Relaxed structures: amorphous La54Nb36Ti10 oxide

A learned potential made each cell by melting and quenching, and DFT then relaxed it at 0 K.

A cell of the glass, with its volume free (La19Nb13O67Ti3), relaxed in r2SCAN+rVV10:
102
Lattice="11.4353 0 0 0 11.4353 0 0 0 11.4353" pbc="T T T"
O 4.696 11.315 0.194
O 10.757 5.488 0.277
O 5.345 8.791 0.517
O 2.134 3.612 0.678
O 7.893 1.696 1.2
Nb 3.023 5.149 1.338
O 6.57 6.574 1.35
La 8.988 7.247 1.256
La 2.903 9.488 1.311
O 2.587 0.48 1.794
La 6.701 4.192 1.824
O 3.968 7.067 1.853
La 9.259 10.864 1.879
La 11.225 3.789 1.975
O 0.505 10.13 2.098
O 10.872 1.216 2.168
O 8.898 5.149 2.3
O 1.704 5.579 2.485
Nb 5.792 8.016 2.507
O 4.316 4.533 2.643
O 10.878 7.494 2.631
O 7.571 8.771 2.596
Nb 1.028 0.553 2.85
O 4.685 9.534 3.006
O 6.036 2.282 3.203
O 1.429 2.331 3.543
O 2.185 8.568 3.488
O 9.087 2.838 3.603
Nb 0.212 8.773 3.622
O 7.912 0.011 3.742
O 11.003 4.847 4.007
Nb 7.633 1.804 4.082
La 3.842 2.617 4.117
O 10.072 9.848 4.077
La 3.21 6.527 4.183
O 5.636 7.208 4.184
Nb 9.095 5.066 4.3
O 7.201 4.499 4.365
O 1.28 11.031 4.485
O 8.82 6.794 4.945
O 2.553 4.403 5.058
La 7.865 9.196 5.106
La 3.539 10.197 5.103
O 4.142 0.822 5.482
La 0.393 3.259 5.539
O 0.311 8.202 5.464
O 10.501 1.458 5.94
O 7.35 1.781 5.931
O 9.563 4.336 6.064
O 4.693 3.475 6.279
La 6.48 5.371 6.342
O 5.92 10.266 6.27
La 10.993 10.656 6.304
O 4.098 6.133 6.498
O 8.806 10.143 6.936
Nb 3.234 4.575 6.953
La 10.914 6.625 7.038
O 1.989 2.148 7.149
O 6.646 7.764 7.107
O 3.855 8.977 7.137
O 1.293 4.97 7.297
La 5.508 1.409 7.357
O 1.747 10.542 7.431
La 9.106 2.432 7.478
O 8.698 6.259 7.783
Nb 5.648 9.224 7.79
O 6.839 3.54 7.968
O 1.698 7.772 8.399
O 11.054 0.546 8.47
Nb 1.447 1.004 8.507
O 10.764 8.928 8.461
Nb 2.544 9.34 8.727
O 3.546 4.335 8.801
O 10.39 4.031 8.853
Ti 7.558 6.952 8.9
O 5.997 10.875 8.872
O 6.138 5.797 9.021
La 9.044 10.378 9.344
O 2.875 0.066 9.445
O 8.184 1.263 9.353
O 11.068 6.416 9.467
O 6.975 8.654 9.477
O 4.366 8.965 9.542
O 5.288 2.234 9.664
Ti 6.145 3.82 9.67
La 1.418 4.674 9.736
O 1.498 2.274 9.885
Ti 0.017 8.2 9.943
Nb 9.662 4.895 10.323
O 8.4 6.403 10.489
O 1.621 9.199 10.505
O 7.83 3.802 10.598
La 4.932 6.782 10.819
Nb 5.866 10.215 10.778
La 3.485 1.794 11.113
Nb 8.821 1.823 11.067
O 2.713 6.131 11.118
O 10.155 8.745 11.078
O 9.892 0.327 11.195
O 10.165 3.152 11.305
O 5.133 4.406 11.339
O 7.546 10.505 11.428

A cell of the glass, with its volume free (La18Nb12O65Ti4), relaxed in r2SCAN+rVV10:
99
Lattice="11.2984 0 0 0 11.2984 0 0 0 11.2984" pbc="T T T"
O 3.45 5.232 0.01
La 8.93 10.817 0.137
O 5.591 2.15 0.202
O 0.481 5.089 0.166
O 11.279 1.308 0.257
La 10.061 6.785 0.258
Nb 0.623 3.133 0.468
O 10.995 9.469 0.543
O 4.34 10.924 0.573
La 7.348 4.094 0.788
O 7.011 10.275 1.011
La 6.507 7.985 1.638
O 8.861 8.271 1.709
O 9.109 5.221 1.752
La 2.118 6.176 1.754
O 1.917 3.582 1.905
O 3.901 7.931 1.94
O 10.61 3.125 2.02
O 3.643 1.592 2.063
O 7.852 2.101 2.2
La 0.815 11.122 2.154
O 9.731 0.112 2.29
La 5.91 0.506 2.304
O 6.272 5.66 2.355
O 11.123 6.948 2.405
Nb 9.522 1.811 3.068
Nb 3.435 3.146 3.128
O 3.695 5.09 3.135
Ti 9.798 8.054 3.221
O 5.603 9.522 3.151
O 2.65 10.315 3.25
Ti 10.119 4.934 3.276
O 5.337 3.178 3.601
Nb 3.707 8.882 3.567
O 11.03 9.278 3.762
O 0.06 1.128 4.017
O 0.502 4.867 4.021
Nb 5.466 5.435 4.046
O 9.462 3.554 4.31
O 9.519 6.477 4.342
O 2.66 7.587 4.441
O 8.208 8.997 4.386
O 5.672 7.239 4.589
O 8.776 1.125 4.714
O 6.253 0.181 4.763
O 2.755 2.743 4.784
Ti 6.39 9.706 4.915
O 6.941 4.916 5.102
La 9.974 10.587 5.347
La 7.055 2.554 5.42
La 0.666 6.824 5.4
O 4.425 9.547 5.353
La 0.405 2.924 5.573
O 4.23 5.099 5.79
La 7.876 6.951 6.019
O 10.335 8.331 6.501
O 1.647 4.54 6.735
O 6.723 9.107 6.658
La 4.071 0.243 6.806
O 5.022 2.594 6.796
Nb 3.432 3.731 6.836
La 4.01 7.661 6.851
O 2.347 1.934 7.202
O 1.743 7.209 7.234
O 6.387 0.474 7.413
O 8.083 3.091 7.494
O 9.035 10.324 7.495
O 10.635 1.932 7.573
O 10.363 4.913 7.848
O 3.541 9.732 8.047
O 6.112 6.623 8.189
O 8.672 7.199 8.174
Ti 10 8.679 8.245
Nb 7.347 10.474 8.304
Nb 9.705 3.35 8.534
O 3.677 4.385 8.584
La 1.336 5.689 8.909
O 11.253 10.131 8.86
La 6.371 2.422 9.024
La 1.095 1.164 9.084
O 3.538 6.986 9.066
O 6.202 9.237 9.286
O 4.209 1.013 9.355
Nb 7.211 7.5 9.426
O 11.097 7.646 9.432
O 7.694 0.464 9.637
O 0.17 3.238 9.745
O 8.63 9.065 9.725
Nb 4.592 5.694 10.001
O 8.656 3.305 10.138
O 6.041 4.486 10.113
La 4.017 9.174 10.252
Nb 0.786 9.215 10.391
O 1.984 10.652 10.617
O 5.494 7.256 10.812
O 7.863 6.513 10.892
O 2.306 2.311 10.984
O 1.907 7.85 11.022
Nb 3.954 1.303 11.182

A cell of the glass, with its volume free (La19Nb13O67Ti3), relaxed in r2SCAN+rVV10:
102
Lattice="11.6371 0 0 0 11.6371 0 0 0 11.6371" pbc="T T T"
O 9.957 8.977 0.102
O 1.45 10.331 0.387
Nb 6.603 10.98 0.444
Nb 4.157 5.587 0.536
O 9.878 6.341 0.51
O 5.646 6.896 0.705
Nb 2.24 8.663 0.667
La 3.803 1.638 0.87
O 4.869 3.838 0.885
Ti 0.916 3.834 0.979
La 8.016 7.773 0.998
O 8.439 11.213 1.111
La 8.25 2.064 1.336
O 2.908 6.83 1.363
O 0.387 7.909 1.354
O 6.121 0.951 1.528
O 1.75 2.395 1.722
La 10.797 10.812 1.69
O 6.135 9.835 1.897
O 7.332 4.05 2.224
O 10.217 1.555 2.471
O 0.703 4.732 2.511
O 4.538 5.594 2.728
O 9.658 8.837 2.734
O 2.582 8.951 2.705
La 4.933 7.979 2.923
O 3.38 0.382 3.003
Nb 5.691 4.161 3.012
O 7.473 7.312 3.237
O 4.74 2.616 3.385
La 1.014 6.843 3.369
O 0.706 10.902 3.41
La 5.8 0.166 3.816
Nb 2.479 10.609 3.826
O 7.872 1.635 3.866
La 2.046 2.987 4.037
Nb 8.987 7.927 4.188
Nb 9.851 1.823 4.328
O 4.441 9.897 4.374
O 10.434 6.739 4.531
O 0.053 2.161 4.773
O 6.153 4.706 4.835
O 2.123 5.13 4.876
O 5.187 7.307 5.222
O 8.614 9.476 5.196
O 9.972 0.257 5.295
O 9.301 3.277 5.491
O 1.961 7.667 5.553
O 2.262 10.784 5.687
O 5.042 1.215 5.829
O 8.08 6.995 5.922
La 6.989 2.691 6.036
Nb 6.418 6.208 6.154
O 7.356 0.125 6.309
O 2.279 2.123 6.288
Nb 1.617 5.962 6.502
La 3.845 8.896 6.472
La 9.784 5.315 6.615
Nb 8.839 10.723 6.649
La 0.442 0.614 6.664
O 10.984 9.901 6.763
Ti 3.91 1.941 7.028
O 0.362 4.599 7.004
O 7.434 4.762 7.15
O 11.613 7.08 7.229
O 4.811 3.458 7.451
O 5.701 6.612 7.84
Nb 0.296 8.795 7.886
O 9.71 0.267 7.973
O 2.638 5.755 7.96
O 2.116 9.008 8.114
O 8.035 9.819 8.089
O 3.954 0.769 8.413
O 7.17 2.265 8.374
O 4.874 9.611 8.518
La 6.207 0.032 8.606
O 0.168 2.17 8.856
O 9.726 4.402 8.89
O 0.786 11.156 8.948
La 6.175 4.357 9.095
La 9.278 2.115 9.351
La 0.973 4.41 9.351
O 10.931 8.693 9.467
La 3.047 10.638 9.771
La 5.599 7.864 9.913
O 11.117 6.119 10.027
La 9.266 10.385 10.045
Ti 0.562 0.894 10.101
O 4.526 5.684 10.34
O 7.883 6.233 10.274
O 7.623 0.456 10.477
Nb 9.367 5.15 10.642
O 1.446 7.811 10.726
O 2.214 1.188 10.757
O 10.642 0.555 11.041
O 7.148 9.361 10.981
O 5.03 11.492 11.024
O 8.345 3.597 11.052
Nb 11.233 7.625 11.229
O 3.826 8.901 11.344
O 11.186 3.746 11.353
O 2.269 4.554 11.592

A cell of the glass, with its volume free (La18Nb12O65Ti4), relaxed in r2SCAN+rVV10:
99
Lattice="11.2649 0 0 0 11.2649 0 0 0 11.2649" pbc="T T T"
O 0.074 9.78 0.121
Ti 8.363 4.313 0.151
La 7.924 0.701 0.36
O 3.562 2.481 0.511
O 5.992 10.147 0.525
O 7.073 3.296 1.049
O 9.97 4.014 0.999
Ti 5.342 2.495 1.108
O 8.098 5.83 1.143
La 7.512 8.258 1.196
O 0.872 7.684 1.311
O 2.351 9.89 1.262
O 10.063 1.242 1.367
O 2.309 4.879 1.382
O 1.05 2.443 1.487
O 8.593 10.274 1.928
O 5.975 1.111 2.111
Nb 2.683 3.131 2.218
O 5.529 6.979 2.196
La 11.195 10.182 2.324
La 4.163 10.71 2.288
O 4.694 3.728 2.385
La 6.598 4.927 2.913
La 10.661 3.394 3.1
O 10.798 5.874 3.083
La 1.85 6.439 3.136
O 3.36 1.6 3.168
O 6.124 9.465 3.382
O 7.619 7.16 3.646
O 3.592 8.073 3.55
O 9.95 8.482 3.603
O 1.72 3.883 3.809
Nb 5.456 7.738 3.89
La 7.723 11.216 3.92
Nb 9.415 6.767 4.1
O 1.243 8.837 4.108
O 8.724 4.674 4.183
O 0.124 0.402 4.3
O 9.222 2.012 4.393
O 3.374 10.73 4.59
O 5.548 6.068 4.848
O 6.558 3.149 5.089
Ti 2.784 9.146 5.051
La 4.223 1.522 5.441
Nb 8.329 3.376 5.587
O 1.69 5.951 5.622
O 9.146 10.77 5.579
O 10.96 3.512 5.708
O 4.681 8.606 5.734
Nb 10.924 1.383 5.783
La 10.835 9.248 5.828
O 9.735 7.043 5.894
O 6.214 11.221 5.851
O 3.528 3.715 5.967
Nb 1.666 4.087 5.982
O 1.527 1.858 6.207
O 1.9 9.198 6.677
La 5.436 4.806 6.833
O 9.165 2.101 6.93
O 8.236 4.67 6.942
Nb 5.51 9.765 6.98
O 11.038 0.18 7.236
O 7.182 9.038 7.2
O 4.128 0.107 7.427
O 5.73 2.47 7.679
La 8.442 11.174 7.744
O 1.398 4.374 7.806
La 1.554 7.016 7.986
O 9.925 9.097 8.097
La 8.542 7.081 8.297
La 1.883 0.049 8.37
La 10.258 3.926 8.369
O 6.332 6.167 8.437
O 3.701 5.951 8.451
O 4.674 8.728 8.454
O 10.755 6.228 8.636
Nb 4.922 1.39 8.926
O 6.181 10.894 8.904
O 3.264 2.194 8.969
O 1.198 9.13 9.388
Nb 5.029 6.736 9.666
O 8.754 5.113 9.857
Ti 10.264 9.421 9.927
O 0.497 1.091 10.031
O 9.03 10.736 10.003
O 3.762 11.002 10.119
La 2.734 4.271 10.198
Nb 5.108 9.726 10.175
O 9.216 2.463 10.32
O 6.403 8.023 10.322
O 0.407 3.883 10.369
O 1.72 6.719 10.359
O 5.829 1.804 10.56
O 9.404 7.968 10.603
O 4.895 5.348 10.813
O 3.808 8.297 10.814
Nb 10.947 2.206 11.211
Nb 1.829 8.611 11.182
La 10.88 6.085 11.258

A cell of the glass, with its volume free (La18Nb12O63Ti3), relaxed in r2SCAN+rVV10:
96
Lattice="11.2506 0 0 0 11.2506 0 0 0 11.2506" pbc="T T T"
O 10.222 1.817 0.079
La 10.477 10.521 0.173
Ti 7.073 10.994 0.183
O 3.931 8.203 0.328
La 2.627 4.315 0.447
O 10.8 7.861 0.496
O 1.51 9.97 0.723
O 4.924 5.572 0.847
O 8.08 9.771 1.032
O 6.97 3.355 1.079
La 9.502 3.766 1.114
O 2.218 6.548 1.48
O 6.628 0.666 1.785
Nb 3.941 7.225 2.038
O 6.01 7.741 2.036
O 3.219 0.609 2.22
O 8.665 6.321 2.418
O 10.598 10.777 2.41
O 1.981 3.401 2.528
La 11.029 7.044 2.616
Nb 6.721 2.502 2.794
O 8.649 2.309 2.915
O 10.723 4.605 2.966
La 1.409 10.407 3.049
O 3.374 8.742 3.06
O 4.807 2.669 3.173
Nb 7.526 7.595 3.237
La 8.571 10.926 3.246
La 4.992 10.512 3.526
O 4.156 6.199 3.636
Nb 2.905 2.001 3.652
O 6.906 3.998 3.922
O 9.309 8.445 3.896
Ti 1.044 4.259 4.039
O 1.178 1.303 4.119
O 6.904 9.317 4.117
O 1.41 5.948 4.206
O 6.68 1.07 4.417
O 0.618 8.585 4.385
O 7.146 6.652 4.747
O 3.74 0.69 4.878
La 8.917 4.666 4.92
O 2.73 3.47 4.956
La 4.964 4.469 5.182
La 2.818 7.569 5.254
O 9.059 0.246 5.411
O 11.182 3.87 5.522
Nb 10.317 8.371 5.736
O 4.478 9.351 5.718
O 10.241 6.552 5.924
Nb 7.536 1.193 6.105
La 11.011 1.594 6.172
O 8.645 2.631 6.35
O 4.797 6.46 6.429
La 6.458 8.231 6.516
O 7.038 4.695 6.632
O 8.871 8.984 6.84
O 5.788 2.029 6.928
O 0.357 8.968 6.944
O 1.465 0.186 6.991
La 3.714 11.062 7.074
O 2.343 6.423 7.209
O 7.146 10.977 7.347
O 4.069 4.075 7.725
La 0.453 5.129 7.739
O 10.102 0.217 7.879
Nb 3.947 6.196 8.245
O 0.34 2.795 8.327
O 7.428 6.909 8.291
Ti 0.663 10.365 8.281
Nb 7.528 5.047 8.351
O 9.364 4.984 8.421
Nb 8.665 10.389 8.508
Nb 5.066 2.744 8.56
O 4.549 7.934 8.627
O 4.141 1.176 8.95
O 2.266 9.773 8.954
O 0.206 6.823 9.147
O 6.814 3.329 9.245
O 10.34 9.448 9.279
O 5.581 5.572 9.387
O 7.751 9.057 9.527
O 2.824 5.778 9.749
O 0.69 0.357 9.828
La 9.461 7.218 9.892
O 8.249 0.288 10.053
Nb 0.394 2.304 10.143
O 4.648 3.283 10.56
La 1.724 7.862 10.566
La 5.948 7.925 10.562
O 7.764 5.419 10.751
O 2.12 2.204 10.893
O 0.24 4.111 10.918
O 5.502 10.368 10.911
La 3.107 0.033 10.969
Nb 6.047 4.51 11.054

A cell of the glass, with its volume free (La18Nb12O65Ti4), relaxed in r2SCAN+rVV10:
99
Lattice="11.4342 0 0 0 11.4342 0 0 0 11.4342" pbc="T T T"
O 6.389 9.627 0.419
O 8.287 6.919 0.471
O 8.214 1.251 0.666
O 3.144 3.761 0.736
O 3.915 7.298 0.671
La 5.983 0.437 0.781
O 8.186 4.264 0.983
O 1.295 10.923 1.092
La 10.209 11.246 1.058
Nb 4.118 5.409 1.174
La 1.554 8.216 1.371
O 6.06 6.114 1.634
O 2.116 5.902 1.717
Nb 8.298 2.633 1.986
O 11.043 6.713 2.091
O 3.871 0.882 2.153
O 0.441 3.906 2.266
La 5.666 8.474 2.264
Ti 2.447 11.227 2.464
O 9.848 1.717 2.646
O 6.633 2.176 2.637
La 8.807 6.277 2.648
O 3.148 9.563 2.792
O 4.262 4.672 2.938
Ti 0.725 5.535 2.921
O 6.731 10.776 2.917
La 2.572 2.917 2.975
O 1.373 0.779 3.525
O 8.864 4.011 3.531
O 7.852 8.318 3.467
O 9.727 10.452 3.56
O 4.489 7.255 3.986
O 1.478 7.562 4.109
Nb 8.016 10.094 4.18
O 2.019 4.932 4.35
La 5.553 0.805 4.453
Nb 3.936 5.632 4.654
O 10.831 5.86 4.689
La 10.691 1.004 4.754
O 3.814 2.41 4.947
O 5.741 9.636 5.03
O 7.885 0.593 5.173
La 3.291 9.016 5.238
Nb 9.357 4.283 5.325
O 10.952 3.246 5.413
O 8.236 5.864 5.419
O 5.281 4.867 5.545
O 3.551 11.317 5.457
Nb 0.927 6.564 5.644
O 8.168 9.593 6.038
O 2.984 6.604 6.108
O 8.234 3.083 6.159
O 1.205 1.259 6.351
Nb 3.01 1.498 6.444
La 9.193 7.625 6.616
O 0.178 7.927 6.662
Nb 6.201 9.33 6.928
O 6.126 0.074 7.008
O 9.961 1.122 7.122
O 1.07 5.319 7.128
Nb 7.664 1.351 7.155
O 6.846 7.599 7.229
O 4.395 9.015 7.304
O 2.817 3.192 7.381
O 9.798 4.945 7.421
La 6.637 5.027 7.372
O 6.388 2.577 7.736
La 0.42 3.134 7.684
Ti 2.756 5.726 8.066
O 3.712 0.832 8.173
O 4.542 5.324 8.314
O 0.508 10.652 8.382
O 9.525 9.611 8.515
O 2.445 7.38 8.623
Nb 10.176 11.35 8.634
O 8.154 0.558 8.763
O 9.288 7.107 8.874
O 6.312 9.83 8.882
Ti 5.242 0.061 8.959
Nb 9.701 5.218 9.3
La 0.182 8.208 9.277
La 3.982 3.169 9.566
O 10.574 3.555 9.635
O 2.238 4.841 9.573
O 7.87 4.794 9.716
La 4.242 8.293 9.826
O 5.619 1.366 10.117
O 1.85 2.219 10.098
La 1.867 11.391 10.138
O 6.334 7.014 10.174
O 4.16 10.632 10.191
O 10.71 0.592 10.287
O 11.118 6.014 10.329
La 8.072 8.77 10.335
O 1.882 8.913 10.692
La 0.846 4.08 11.24
O 5.232 4.717 11.151
Nb 6.98 5.673 11.293
O 10.195 9.325 11.346
